Relaxed structures from a DFT study of these cases:
- an As dangling bond (backed by two Ga) near the interface of Al2O3 on As-terminated GaAs(001)
- an As dangling bond (backed by two Ga) with added Cl near the interface of Al2O3 on As-terminated GaAs(001)

They can include metastable forms and reference structures, such as a clean host or a free molecule. Learned potentials proposed many of the starting structures, and made any amorphous part.

A periodic cell (Al56As56Ga48H3O78, charge +1), relaxed in r2SCAN:
241
Lattice="11.3358 0 0 0 11.3358 0 -0.0883 -0.3394 31.3893" pbc="T T T"
As 9.624 3.468 0.051
As 3.635 3.525 0.271
As 1.12 6.531 0.273
As 7.54 7.308 0.314
As 0.87 0.403 0.383
H 0.053 5.475 0.514
As 10.324 10.023 0.558
As 4.853 10.155 0.741
As 6.563 0.589 0.924
Ga 8.575 5.282 1.403
Ga 11.161 2.518 1.627
Ga 2.702 5.27 1.695
Ga 5.378 2.677 1.761
Ga 0.035 8.069 1.817
Ga 5.894 8.178 1.878
Ga 2.754 11.019 1.893
Ga 8.574 10.94 2.083
As 7.072 3.971 3.012
As 4.234 6.739 3.052
As 9.838 6.679 3.129
As 1.315 3.849 3.158
As 4.124 1.165 3.292
As 9.935 1.161 3.298
As 1.437 9.485 3.258
As 7.141 9.535 3.453
Ga 5.645 5.327 4.5
Ga 8.41 2.57 4.58
Ga 11.27 5.293 4.562
Ga 2.866 8.069 4.619
Ga -0.003 10.973 4.638
Ga 2.709 2.544 4.687
Ga 8.543 8.043 4.72
Ga 5.605 11.033 4.665
As 7.054 1.111 6.033
As 9.854 3.923 6.036
As 4.222 3.95 6.005
As 1.393 6.68 6.007
As 4.213 9.557 6.042
As 1.369 1.056 6.085
As 7.022 6.681 6.051
As 9.93 9.548 6.062
Ga 5.621 2.517 7.424
Ga 0.013 8.124 7.436
Ga 5.637 8.149 7.449
Ga 8.476 10.988 7.44
Ga 11.265 2.481 7.452
Ga 2.806 5.316 7.464
Ga 8.449 5.301 7.473
Ga 2.803 10.973 7.473
As 9.893 6.736 8.847
As 4.233 1.082 8.854
As 9.878 1.062 8.891
As 1.373 3.885 8.871
As 7.034 3.886 8.881
As 4.215 6.75 8.885
As 1.393 9.537 8.875
As 7.054 9.567 8.869
Ga 2.812 2.477 10.28
Ga 8.451 2.481 10.294
Ga 5.637 5.322 10.275
Ga 11.283 5.315 10.27
Ga 2.794 8.149 10.312
Ga 8.476 8.133 10.27
Ga 11.306 10.946 10.274
Ga 5.646 11.01 10.277
As 1.417 1.012 11.674
As 7.068 1.062 11.732
As 4.221 3.929 11.699
As 9.83 3.947 11.706
As 1.371 6.702 11.713
As 7.084 6.693 11.711
As 9.869 9.543 11.705
As 4.209 9.603 11.695
Ga 11.288 2.465 12.952
Ga 5.643 8.151 13.01
Ga 5.679 2.553 13.093
Ga 2.79 5.304 13.148
Ga 11.246 8.082 13.098
Ga 8.482 10.96 13.148
Ga 2.834 10.999 13.188
Ga 8.435 5.305 13.259
As 9.932 1.125 14.442
As 1.35 3.769 14.426
As 4.303 1.182 14.533
As 4.265 6.805 14.496
As 1.317 9.493 14.504
As 6.998 9.5 14.505
As 7.008 3.856 14.711
As 9.9 6.736 14.68
Ga 0.064 11.106 15.846
Ga 11.22 5.026 15.91
Ga 2.815 8.179 15.926
Ga 5.731 11.06 15.897
Ga 8.565 2.403 16.049
Ga 2.791 2.503 15.979
Ga 5.454 5.3 16.026
Ga 8.398 8.183 16.037
As 1.907 6.057 17.019
As 3.712 10.206 17.148
As 9.452 10.18 17.134
As 7.561 0.503 17.435
As 1.834 0.619 17.385
As 3.671 4.342 17.449
As 10.119 3.571 17.501
As 7.028 6.669 17.513
H 1.413 6.283 18.433
Al 8.707 5.208 18.593
Al 10.014 9.897 19.457
Al 4.253 10.284 19.501
O 9.755 6.12 19.679
Al 6.391 7.409 19.732
O 10.881 8.373 19.887
O 5.07 8.751 20.015
O 5.346 0.329 20.05
O 8.192 4.353 20.155
O 2.227 7.506 20.224
O 8.407 10.14 20.157
O 2.58 10.331 20.169
Al 7.268 0.126 20.34
O 2.734 1.994 20.264
Al 1.485 0.587 20.431
O 5.489 3.263 20.414
Al 1.188 9.092 20.376
O 0.068 10.68 20.383
O 5.123 6.276 20.451
O 8.242 1.614 20.557
Al 4.451 1.813 20.583
O 0.262 1.975 20.614
O 0.361 4.639 20.622
Al 3.935 7.574 20.704
Al 7.251 3.09 20.836
O 2.85 4.691 20.809
Al 1.556 5.917 20.789
O 7.751 7.754 20.787
Al 9.896 4.77 20.931
Al 9.598 7.433 20.899
Al 1.54 3.278 20.952
Al 4.599 4.714 21.142
Al 9.986 1.674 21.293
Al 7.875 9.228 21.894
O 9.69 3.279 22.07
O 9.624 8.903 22.134
O 7.204 10.919 22.142
O 9.743 6.074 22.166
O 1.054 9.061 22.15
O 1.778 0.626 22.291
O 4.409 1.707 22.347
O 3.758 7.732 22.437
Al 10.936 10.129 22.414
O 10.143 0.404 22.488
O 1.328 6.377 22.505
O 7.014 2.917 22.605
O 1.487 3.451 22.89
O 4.857 4.543 22.855
O 4.174 10.259 22.901
Al 3.415 0.395 23.029
Al 2.065 7.924 23.019
O 6.681 8.518 23.167
Al 4.938 8.817 23.269
Al 8.575 3.071 23.435
Al 5.452 2.612 23.459
Al 1.352 1.807 23.585
Al 1.315 5.07 23.707
Al 7.517 0.23 23.774
Al 9.539 5.951 23.896
O 8.646 1.552 24.24
O 11.219 10.347 24.2
O 6.016 0.95 24.374
O 8.497 4.526 24.371
O 2.751 1.135 24.502
O 8.754 7.407 24.454
Al 10.053 0.417 24.564
O -0.031 1.809 24.619
Al 4.604 5.068 24.596
O 11.102 5.383 24.643
O 2.764 5.62 24.589
O 8.666 10.412 24.564
O 2.061 8.504 24.669
Al 6.734 7.67 24.829
O 4.923 8.247 24.936
O 4.939 3.327 24.953
O 6.287 5.939 25.027
Al 9.114 8.888 25.361
Al 0.782 9.529 25.418
Al 7.505 4.903 25.848
Al 3.486 9.011 25.818
O 4.256 10.603 25.935
Al 5.615 0.374 26.009
Al 2.863 0.556 26.196
O 7.565 8.522 26.271
O 10.729 8.755 26.299
Al -0.016 1.996 26.408
Al 2.734 6.038 26.387
O 1.921 10.354 26.41
O 10.307 0.516 26.505
O 4.154 5.049 26.49
Al 10.823 5.132 26.482
O 8.995 5.64 26.613
Al 4.73 3.393 26.733
O 4.462 1.52 26.844
O 1.714 1.884 26.819
O 6.998 0.06 26.931
O 10.61 3.479 26.956
O 6.559 3.835 26.961
O 1.137 5.62 26.964
O 3.167 7.689 26.97
Al 7.702 8.402 28.001
Al 11.114 8.684 28.122
Al 10.33 0.316 28.28
O 3.755 3.158 28.425
Al 8.838 5.666 28.395
O 7.416 6.735 28.493
Al 1.736 2.372 28.568
O 9.4 8.603 28.623
Al 6.944 0.14 28.65
O 11.203 1.78 28.711
Al 6.82 3.574 28.738
O 10.552 5.522 28.675
O 1.044 7.624 28.689
O 0.194 10.343 28.668
Al 4.446 1.401 28.757
Al 2.964 7.712 28.768
O 8.49 4.026 28.875
Al 1.048 5.744 28.91
O 5.142 -0.237 28.991
O 6.24 1.933 28.992
O 8.803 0.014 29.118
O 2.662 0.893 29.067
Al 10.541 3.544 29.075
O 1.064 3.901 29.148
O 2.913 5.9 29.074
O 7.102 9.538 29.233
O 4.845 7.791 29.293
O 5.665 4.857 29.397
O 2.948 9.434 29.377
Al 3.907 4.493 29.638
Al 1.753 10.747 29.559
Al 6.104 6.568 29.748
Al 4.765 9.55 29.74
Al 8.796 9.729 29.967
H 6.851 0.417 30.857

A periodic cell (Al56As56Ga48H3O78, charge -1), relaxed in r2SCAN:
241
Lattice="11.3358 0 0 0 11.3358 0 -0.0883 -0.3394 31.3893" pbc="T T T"
As 9.631 3.479 0.06
As 3.641 3.543 0.27
As 1.132 6.545 0.275
As 7.537 7.31 0.316
As 0.874 0.403 0.382
H 0.064 5.489 0.505
As 10.321 10.026 0.556
As 4.855 10.155 0.736
As 6.563 0.592 0.924
Ga 8.578 5.287 1.414
Ga 11.163 2.525 1.639
Ga 2.706 5.279 1.704
Ga 5.379 2.684 1.762
Ga 0.039 8.072 1.823
Ga 5.896 8.183 1.885
Ga 2.756 11.023 1.894
Ga 8.575 10.945 2.088
As 7.073 3.976 3.018
As 4.237 6.745 3.065
As 9.842 6.684 3.136
As 1.319 3.856 3.168
As 4.125 1.17 3.294
As 9.937 1.164 3.308
As 1.442 9.49 3.263
As 7.143 9.542 3.462
Ga 5.651 5.332 4.518
Ga 8.412 2.576 4.598
Ga 11.272 5.299 4.581
Ga 2.868 8.077 4.638
Ga 2.713 2.547 4.701
Ga 8.548 8.049 4.735
Ga 0.004 10.975 4.653
Ga 5.606 11.043 4.682
As 7.051 1.123 6.049
As 4.228 3.954 6.016
As 1.395 6.687 6.022
As 1.375 1.059 6.098
As 9.855 3.929 6.05
As 7.029 6.686 6.064
As 9.939 9.55 6.073
As 4.215 9.565 6.057
Ga 5.621 2.53 7.463
Ga 11.267 2.482 7.475
Ga 2.811 5.32 7.482
Ga 8.452 5.307 7.505
Ga 0.017 8.127 7.471
Ga 5.644 8.158 7.472
Ga 2.806 10.979 7.506
Ga 8.481 10.992 7.452
As 4.235 1.088 8.883
As 9.874 1.062 8.901
As 1.379 3.887 8.878
As 7.036 3.902 8.915
As 9.895 6.74 8.877
As 4.22 6.754 8.893
As 1.395 9.543 8.904
As 7.069 9.575 8.876
Ga 2.801 2.482 10.32
Ga 8.452 2.476 10.33
Ga 11.291 5.304 10.3
Ga 5.641 5.355 10.326
Ga 2.81 8.149 10.344
Ga 8.481 8.149 10.312
Ga 11.291 10.948 10.313
Ga 5.671 11.019 10.306
As 1.382 1.029 11.697
As 4.226 3.935 11.714
As 9.838 3.933 11.722
As 1.379 6.697 11.722
As 4.247 9.602 11.697
As 7.082 1.061 11.773
As 7.077 6.745 11.758
As 9.858 9.557 11.752
Ga 11.232 2.434 13.048
Ga 5.683 2.565 13.134
Ga 11.254 8.075 13.126
Ga 5.686 8.237 13.129
Ga 2.845 11 13.149
Ga 2.796 5.304 13.18
Ga 8.438 5.309 13.26
Ga 8.485 10.973 13.256
As 1.355 3.757 14.449
As 1.395 9.477 14.449
As 4.266 1.17 14.5
As 4.287 6.799 14.515
As 9.932 1.087 14.589
As 7.055 3.858 14.71
As 9.898 6.713 14.67
As 7.014 9.58 14.68
Ga 11.222 5.022 15.921
Ga 2.823 8.165 15.938
Ga 0.125 10.952 15.893
Ga 5.684 -0.102 16.045
Ga 2.811 2.479 15.999
Ga 5.494 5.276 16.026
Ga 8.534 8.219 16.126
Ga 8.468 2.347 16.221
As 1.919 6.046 17.021
As 9.613 10.114 17.131
As 3.691 10.189 17.152
As 1.843 0.598 17.394
As 3.722 4.307 17.448
As 10.127 3.58 17.517
As 7.043 6.678 17.493
As 6.775 1.304 17.698
H 1.417 6.277 18.436
Al 8.689 5.199 18.581
Al 10.059 9.826 19.392
Al 4.227 10.245 19.494
O 9.725 6.116 19.679
Al 6.394 7.389 19.709
O 10.913 8.316 19.964
O 5.063 8.718 20.007
Al 7.298 0.163 20.051
O 5.255 0.251 20.108
O 8.432 10.134 20.087
O 2.718 1.99 20.249
O 8.178 4.341 20.151
O 2.242 7.495 20.229
O 2.564 10.302 20.177
Al 1.477 0.568 20.389
O 5.458 3.251 20.422
O 5.133 6.247 20.444
Al 1.195 9.069 20.391
O 0.059 10.649 20.413
O 8.295 1.599 20.54
Al 4.44 1.783 20.533
O 0.26 1.96 20.596
O 0.352 4.632 20.609
Al 7.232 3.039 20.748
Al 3.948 7.538 20.698
O 2.838 4.688 20.795
Al 1.541 5.915 20.758
O 7.742 7.758 20.772
Al 1.532 3.267 20.915
Al 9.882 4.756 20.905
Al 9.585 7.424 20.907
Al 4.589 4.69 21.12
Al 9.986 1.662 21.272
Al 7.873 9.286 21.8
O 9.713 3.275 22.06
O 9.599 8.912 22.135
O 7.206 10.937 22.071
O 9.739 6.058 22.157
O 1.067 9.054 22.169
O 1.773 0.614 22.27
O 4.391 1.702 22.323
O 3.776 7.711 22.435
Al 10.934 10.124 22.366
O 10.159 0.412 22.498
O 7.007 2.906 22.55
O 1.331 6.37 22.489
O 4.843 4.535 22.842
O 1.485 3.442 22.871
Al 3.407 0.395 23.002
Al 2.081 7.913 23.005
O 4.104 10.226 23.01
O 6.692 8.531 23.149
Al 4.953 8.808 23.253
Al 5.448 2.613 23.41
Al 8.558 3.068 23.38
Al 1.346 1.797 23.546
Al 7.507 0.231 23.691
Al 1.317 5.057 23.671
Al 9.54 5.935 23.876
O 8.63 1.558 24.206
O 11.194 10.32 24.182
O 6.012 0.937 24.344
O 8.496 4.511 24.351
Al 10.038 0.415 24.497
O 2.744 1.141 24.485
O 8.763 7.391 24.45
O 8.649 10.43 24.546
O -0.03 1.799 24.593
Al 4.61 5.06 24.569
O 11.107 5.365 24.626
O 2.761 5.601 24.572
O 2.062 8.466 24.67
Al 6.756 7.67 24.795
O 4.978 3.325 24.932
O 4.939 8.233 24.928
O 6.296 5.937 25.011
Al 9.126 8.904 25.31
Al 0.784 9.515 25.382
Al 7.509 4.892 25.819
Al 3.5 9 25.785
Al 5.623 0.366 25.977
O 4.258 10.593 25.964
Al 2.861 0.545 26.167
O 7.584 8.525 26.25
O 10.733 8.751 26.282
Al -0.013 1.987 26.362
Al 10.833 5.112 26.447
Al 2.734 6.036 26.355
O 1.91 10.352 26.379
O 10.305 0.527 26.503
O 4.151 5.039 26.472
O 9.007 5.614 26.601
Al 4.743 3.388 26.706
O 4.469 1.52 26.823
O 1.706 1.866 26.818
O 6.992 0.065 26.927
O 10.635 3.467 26.956
O 6.567 3.84 26.954
O 1.137 5.619 26.951
O 3.176 7.682 26.955
Al 7.723 8.406 27.974
Al 11.124 8.692 28.093
Al 10.335 0.328 28.27
O 3.778 3.158 28.414
Al 8.847 5.655 28.378
O 7.437 6.74 28.487
Al 6.947 0.141 28.64
Al 1.715 2.356 28.562
O 9.416 8.608 28.614
Al 4.451 1.402 28.73
Al 6.823 3.574 28.725
O 10.556 5.513 28.69
O 1.047 7.626 28.672
Al 2.969 7.711 28.747
O 0.201 10.349 28.659
O 11.204 1.779 28.752
O 8.495 4.019 28.873
Al 1.053 5.743 28.887
O 5.147 -0.233 28.998
O 6.247 1.933 28.985
O 8.808 0.018 29.113
O 2.667 0.896 29.067
Al 10.55 3.546 29.079
O 1.077 3.901 29.141
O 2.917 5.902 29.068
O 7.114 9.534 29.216
O 4.852 7.793 29.284
O 5.675 4.865 29.389
O 2.95 9.432 29.368
Al 3.915 4.494 29.621
Al 1.757 10.748 29.552
Al 6.118 6.574 29.734
Al 4.766 9.55 29.732
Al 8.806 9.73 29.95
H 6.86 0.415 30.859

A periodic cell (Al56As56Ga48H3O78, charge +1), relaxed in HSE06:
241
Lattice="11.3358 0 0 0 11.3358 0 -0.0883 -0.3394 31.3893" pbc="T T T"
As 9.623 3.467 0.024
As 3.627 3.514 0.258
As 1.102 6.505 0.254
As 7.553 7.329 0.303
As 0.864 0.397 0.378
H 0.038 5.453 0.518
As 10.334 10.032 0.55
As 4.858 10.157 0.741
As 6.558 0.58 0.918
Ga 8.583 5.288 1.379
Ga 11.164 2.529 1.609
Ga 5.382 2.68 1.746
Ga 2.706 5.271 1.679
Ga 0.037 8.065 1.793
Ga 5.897 8.174 1.87
Ga 2.754 11.018 1.884
Ga 8.576 10.939 2.074
As 7.078 3.975 2.993
As 4.235 6.737 3.04
As 1.32 3.851 3.145
As 9.84 6.679 3.112
As 1.436 9.481 3.243
As 4.128 1.165 3.277
As 9.941 1.165 3.283
As 7.142 9.537 3.444
Ga 5.649 5.325 4.488
Ga 8.413 2.571 4.567
Ga 11.272 5.294 4.551
Ga 2.868 8.069 4.61
Ga 0 10.972 4.623
Ga 2.712 2.542 4.677
Ga 8.547 8.042 4.71
Ga 5.606 11.035 4.655
As 7.057 1.112 6.023
As 9.856 3.923 6.027
As 4.226 3.95 5.996
As 1.395 6.679 5.999
As 7.025 6.68 6.042
As 4.215 9.558 6.033
As 1.371 1.054 6.077
As 9.933 9.549 6.053
Ga 5.624 2.516 7.418
Ga 11.267 2.481 7.446
Ga 0.017 8.125 7.43
Ga 5.64 8.15 7.443
Ga 8.479 10.988 7.433
Ga 2.81 5.316 7.458
Ga 8.452 5.301 7.469
Ga 2.806 10.973 7.468
As 9.897 6.737 8.844
As 4.236 1.082 8.851
As 9.881 1.062 8.888
As 1.376 3.885 8.868
As 7.038 3.886 8.878
As 4.218 6.75 8.882
As 1.396 9.538 8.873
As 7.057 9.568 8.865
Ga 2.815 2.478 10.28
Ga 8.454 2.481 10.295
Ga 5.64 5.323 10.275
Ga 11.288 5.315 10.27
Ga 8.48 8.135 10.269
Ga 2.797 8.15 10.312
Ga -0.026 10.948 10.274
Ga 5.65 11.011 10.276
As 1.421 1.012 11.678
As 7.072 1.062 11.736
As 4.224 3.93 11.701
As 9.834 3.948 11.709
As 1.375 6.702 11.716
As 7.091 6.693 11.711
As 9.871 9.547 11.707
As 4.212 9.606 11.698
Ga 11.292 2.466 12.957
Ga 5.651 8.154 13.009
Ga 5.683 2.555 13.097
Ga 11.249 8.086 13.101
Ga 2.795 5.307 13.155
Ga 2.839 11.001 13.196
Ga 8.487 10.962 13.157
Ga 8.44 5.306 13.264
As 1.353 3.772 14.434
As 9.936 1.128 14.456
As 4.306 1.184 14.542
As 4.275 6.808 14.497
As 1.321 9.497 14.509
As 7.002 9.502 14.514
As 7.015 3.857 14.719
As 9.901 6.741 14.686
Ga 11.22 5.032 15.915
Ga 2.822 8.18 15.921
Ga 0.07 11.107 15.857
Ga 5.736 11.064 15.906
Ga 2.794 2.506 15.987
Ga 5.462 5.303 16.029
Ga 8.4 8.184 16.048
Ga 8.569 2.408 16.064
As 1.922 6.061 17.006
As 3.703 10.217 17.147
As 9.446 10.188 17.143
As 7.57 0.498 17.446
As 1.847 0.613 17.393
As 3.671 4.356 17.446
As 10.129 3.575 17.513
As 7.034 6.664 17.523
H 1.451 6.324 18.418
Al 8.713 5.206 18.602
Al 10.008 9.892 19.469
Al 4.243 10.279 19.501
O 9.752 6.118 19.696
Al 6.382 7.404 19.741
O 10.874 8.371 19.895
O 5.054 8.74 20.008
O 5.342 0.323 20.052
O 8.196 4.346 20.159
O 2.216 7.493 20.24
O 8.399 10.136 20.16
O 2.57 10.32 20.171
Al 7.268 0.124 20.342
O 2.733 1.988 20.275
Al 1.484 0.581 20.442
O 5.489 3.256 20.421
Al 1.178 9.086 20.388
O 0.064 10.674 20.394
O 5.114 6.271 20.461
O 8.243 1.609 20.561
Al 4.45 1.806 20.59
O 0.262 1.969 20.622
O 0.362 4.635 20.637
Al 3.926 7.568 20.709
Al 7.255 3.085 20.839
O 2.848 4.681 20.824
Al 1.557 5.906 20.815
O 7.742 7.754 20.794
Al 9.894 4.769 20.94
Al 9.589 7.431 20.911
Al 1.537 3.27 20.966
Al 4.597 4.705 21.149
Al 9.986 1.671 21.3
Al 7.87 9.227 21.896
O 9.685 3.275 22.071
O 9.616 8.902 22.135
O 7.207 10.917 22.143
O 9.739 6.071 22.177
O 1.045 9.053 22.158
O 1.781 0.626 22.297
O 4.412 1.702 22.351
O 3.756 7.737 22.44
Al 10.929 10.126 22.414
O 10.144 0.402 22.492
O 1.329 6.373 22.524
O 7.015 2.912 22.605
O 1.479 3.447 22.902
O 4.858 4.529 22.86
O 4.165 10.258 22.908
Al 3.416 0.396 23.034
Al 2.065 7.923 23.021
O 6.676 8.522 23.173
Al 4.935 8.821 23.275
Al 8.573 3.068 23.434
Al 5.454 2.612 23.457
Al 1.35 1.802 23.59
Al 1.31 5.064 23.722
Al 7.523 0.231 23.772
Al 9.537 5.944 23.909
O 8.65 1.551 24.237
O 11.213 10.341 24.2
O 6.023 0.947 24.372
O 8.488 4.521 24.369
O 2.75 1.136 24.502
O 8.755 7.405 24.457
Al 10.055 0.414 24.565
O -0.028 1.8 24.627
Al 4.604 5.059 24.599
O 2.765 5.608 24.593
O 8.668 10.415 24.565
O 11.098 5.374 24.656
O 2.06 8.503 24.668
Al 6.734 7.673 24.83
O 4.925 8.256 24.941
O 4.955 3.324 24.955
O 6.284 5.943 25.024
Al 9.117 8.889 25.356
Al 0.782 9.527 25.414
Al 7.497 4.903 25.842
Al 3.481 9.016 25.815
O 4.253 10.608 25.933
Al 5.613 0.375 26.005
Al 2.865 0.553 26.192
O 7.572 8.522 26.269
O 10.732 8.756 26.296
Al -0.012 1.985 26.416
Al 2.739 6.034 26.387
O 1.928 10.346 26.399
O 10.309 0.512 26.507
O 4.155 5.042 26.482
Al 10.824 5.127 26.502
O 8.989 5.625 26.604
Al 4.736 3.391 26.733
O 4.462 1.52 26.84
O 1.718 1.874 26.819
O 6.99 0.06 26.928
O 10.617 3.47 26.968
O 6.557 3.841 26.962
O 1.144 5.615 26.959
O 3.169 7.688 26.964
Al 7.714 8.403 27.997
Al 11.118 8.684 28.118
Al 10.334 0.311 28.28
O 3.767 3.158 28.418
Al 8.833 5.656 28.383
O 7.424 6.738 28.488
Al 6.944 0.135 28.643
Al 1.741 2.365 28.564
O 10.555 5.518 28.636
O 9.408 8.605 28.62
Al 4.453 1.402 28.75
O 11.215 1.771 28.703
Al 6.813 3.577 28.736
O 1.046 7.622 28.682
O 0.199 10.34 28.664
Al 2.966 7.713 28.76
O 8.48 4.03 28.877
Al 1.054 5.742 28.898
O 5.146 -0.237 28.994
O 6.24 1.933 28.986
O 8.806 0.013 29.111
O 2.669 0.893 29.065
Al 10.555 3.538 29.054
O 1.071 3.897 29.134
O 2.917 5.902 29.067
O 7.112 9.54 29.222
O 4.843 7.796 29.292
O 5.666 4.865 29.401
O 2.946 9.432 29.375
Al 3.909 4.493 29.631
Al 1.756 10.749 29.555
Al 6.109 6.577 29.741
Al 4.759 9.551 29.74
Al 8.8 9.73 29.959
H 6.844 0.414 30.851

A periodic cell (Al56As56Ga48H3O78, charge -1), relaxed in HSE06:
241
Lattice="11.3358 0 0 0 11.3358 0 -0.0883 -0.3394 31.3893" pbc="T T T"
As 9.633 3.483 0.032
As 3.632 3.539 0.26
As 1.117 6.525 0.256
As 7.551 7.337 0.302
As 0.867 0.402 0.376
H 0.053 5.47 0.509
As 10.331 10.039 0.55
As 4.861 10.163 0.737
As 6.559 0.59 0.918
Ga 8.585 5.299 1.389
Ga 11.168 2.541 1.622
Ga 2.711 5.287 1.69
Ga 5.382 2.692 1.75
Ga 0.041 8.073 1.8
Ga 5.902 8.183 1.876
Ga 2.756 11.026 1.886
Ga 8.578 10.95 2.08
As 7.08 3.984 3
As 4.24 6.75 3.053
As 9.843 6.689 3.12
As 1.325 3.863 3.156
As 1.44 9.49 3.248
As 4.129 1.175 3.28
As 9.944 1.174 3.293
As 7.145 9.548 3.452
Ga 5.655 5.335 4.506
Ga 8.414 2.583 4.585
Ga 11.274 5.305 4.569
Ga 2.871 8.082 4.629
Ga 0.006 10.98 4.64
Ga 2.717 2.55 4.693
Ga 8.552 8.052 4.726
Ga 5.608 11.049 4.672
As 7.054 1.13 6.04
As 9.857 3.934 6.042
As 4.232 3.959 6.008
As 1.398 6.692 6.013
As 4.217 9.571 6.049
As 1.377 1.062 6.09
As 7.032 6.689 6.056
As 9.941 9.556 6.065
Ga 8.483 10.999 7.447
Ga 5.625 2.535 7.458
Ga 11.269 2.486 7.469
Ga 2.814 5.325 7.478
Ga 8.456 5.312 7.501
Ga 0.02 8.133 7.465
Ga 5.647 8.163 7.467
Ga 2.809 10.983 7.502
As 4.238 1.093 8.881
As 9.877 1.068 8.9
As 1.382 3.892 8.875
As 7.04 3.907 8.914
As 9.9 6.746 8.874
As 4.223 6.76 8.891
As 1.398 9.548 8.903
As 7.071 9.58 8.874
Ga 2.804 2.487 10.32
Ga 8.456 2.482 10.333
Ga 11.295 5.309 10.3
Ga 5.645 5.361 10.327
Ga 2.813 8.154 10.345
Ga 8.485 8.155 10.312
Ga 5.675 11.025 10.307
Ga 11.294 10.954 10.314
As 1.385 1.035 11.701
As 4.23 3.939 11.717
As 9.839 3.942 11.727
As 1.383 6.701 11.727
As 4.247 9.61 11.702
As 7.086 1.064 11.778
As 7.083 6.75 11.761
As 9.86 9.564 11.756
Ga 11.233 2.44 13.054
Ga 5.688 2.569 13.141
Ga 11.255 8.08 13.13
Ga 5.694 8.248 13.129
Ga 2.803 5.309 13.186
Ga 2.847 11.008 13.16
Ga 8.44 5.314 13.271
Ga 8.489 10.979 13.267
As 4.271 1.175 14.512
As 1.36 3.762 14.455
As 4.3 6.805 14.513
As 1.397 9.481 14.456
As 9.938 1.093 14.603
As 7.062 3.857 14.722
As 9.9 6.721 14.681
As 7.018 9.586 14.693
Ga 11.222 5.028 15.925
Ga 2.833 8.165 15.931
Ga 0.126 10.95 15.909
Ga 2.812 2.483 16.008
Ga 5.502 5.282 16.027
Ga 5.689 -0.099 16.06
Ga 8.539 8.226 16.143
Ga 8.475 2.345 16.243
As 1.937 6.047 17.005
As 9.582 10.155 17.14
As 3.68 10.2 17.151
As 1.854 0.596 17.405
As 3.716 4.328 17.445
As 10.14 3.583 17.531
As 7.05 6.674 17.504
As 6.77 1.311 17.724
H 1.465 6.314 18.419
Al 8.692 5.194 18.592
Al 10.049 9.827 19.398
Al 4.211 10.239 19.494
O 9.72 6.112 19.695
Al 6.381 7.383 19.717
O 10.899 8.318 19.962
O 5.042 8.704 19.997
O 5.238 0.241 20.112
Al 7.301 0.162 20.052
O 8.423 10.128 20.092
O 8.18 4.331 20.156
O 2.225 7.477 20.247
O 2.549 10.286 20.178
O 2.713 1.983 20.26
Al 1.474 0.56 20.402
O 5.455 3.244 20.429
Al 1.179 9.061 20.401
O 0.052 10.642 20.425
O 8.301 1.593 20.549
Al 4.436 1.776 20.538
O 5.12 6.242 20.455
O 0.259 1.952 20.607
O 0.351 4.627 20.625
Al 7.232 3.029 20.745
Al 3.934 7.532 20.703
O 2.834 4.676 20.815
Al 1.541 5.9 20.794
O 7.729 7.757 20.779
Al 1.527 3.257 20.932
Al 9.878 4.754 20.915
Al 9.573 7.423 20.915
Al 4.586 4.681 21.128
Al 9.987 1.659 21.283
Al 7.867 9.285 21.8
O 9.71 3.272 22.064
O 9.59 8.909 22.134
O 7.206 10.934 22.072
O 9.735 6.056 22.168
O 1.052 9.043 22.176
O 1.774 0.611 22.277
O 4.391 1.698 22.328
O 3.771 7.716 22.437
Al 10.924 10.118 22.367
O 10.162 0.409 22.506
O 7.006 2.898 22.546
O 1.329 6.364 22.513
O 4.843 4.52 22.848
O 1.474 3.436 22.886
Al 3.407 0.395 23.007
Al 2.079 7.911 23.008
O 4.094 10.223 23.02
O 6.684 8.533 23.154
Al 4.947 8.81 23.26
Al 5.448 2.616 23.405
Al 8.552 3.064 23.378
Al 1.342 1.789 23.553
Al 7.51 0.232 23.688
Al 1.311 5.048 23.691
Al 9.535 5.927 23.887
O 8.633 1.556 24.202
O 11.183 10.309 24.183
O 6.016 0.931 24.343
O 8.483 4.505 24.346
Al 10.037 0.411 24.497
O 2.742 1.14 24.486
O 8.762 7.388 24.453
O 8.648 10.432 24.546
O -0.028 1.785 24.605
Al 4.609 5.05 24.574
O 11.098 5.354 24.642
O 2.762 5.588 24.578
O 2.058 8.462 24.67
Al 6.753 7.672 24.796
O 4.992 3.321 24.934
O 4.938 8.239 24.932
O 6.289 5.939 25.009
Al 9.127 8.904 25.303
Al 0.781 9.511 25.379
Al 7.498 4.889 25.812
Al 3.493 9.004 25.781
Al 5.62 0.366 25.973
O 4.254 10.596 25.964
Al 2.861 0.539 26.163
O 7.591 8.524 26.247
O 10.733 8.749 26.281
Al -0.011 1.973 26.374
Al 2.739 6.031 26.355
O 1.915 10.343 26.368
O 10.303 0.521 26.508
O 4.151 5.03 26.466
Al 10.83 5.106 26.468
O 8.996 5.596 26.591
Al 4.748 3.383 26.704
O 4.468 1.519 26.82
O 1.71 1.853 26.819
O 6.982 0.064 26.926
O 1.144 5.612 26.946
O 3.177 7.68 26.95
O 10.64 3.456 26.969
O 6.563 3.842 26.954
Al 7.733 8.405 27.97
Al 11.126 8.691 28.089
Al 10.337 0.32 28.271
O 3.782 3.154 28.409
Al 8.839 5.643 28.365
O 7.441 6.742 28.481
Al 6.946 0.133 28.634
Al 1.726 2.351 28.557
O 10.557 5.506 28.644
O 9.421 8.608 28.612
Al 4.457 1.399 28.722
O 11.216 1.768 28.743
Al 6.813 3.576 28.723
O 1.047 7.621 28.664
Al 2.967 7.711 28.739
O 0.203 10.343 28.658
O 8.481 4.022 28.876
Al 1.057 5.739 28.872
O 5.149 -0.235 29.001
O 6.244 1.932 28.981
O 8.809 0.016 29.108
O 2.673 0.893 29.068
Al 10.566 3.537 29.052
O 1.083 3.897 29.128
O 2.917 5.903 29.061
O 7.123 9.534 29.204
O 4.847 7.797 29.285
O 5.672 4.871 29.392
O 2.945 9.429 29.369
Al 1.756 10.75 29.548
Al 3.913 4.493 29.613
Al 6.12 6.582 29.728
Al 4.755 9.55 29.733
Al 8.807 9.729 29.944
H 6.849 0.419 30.853
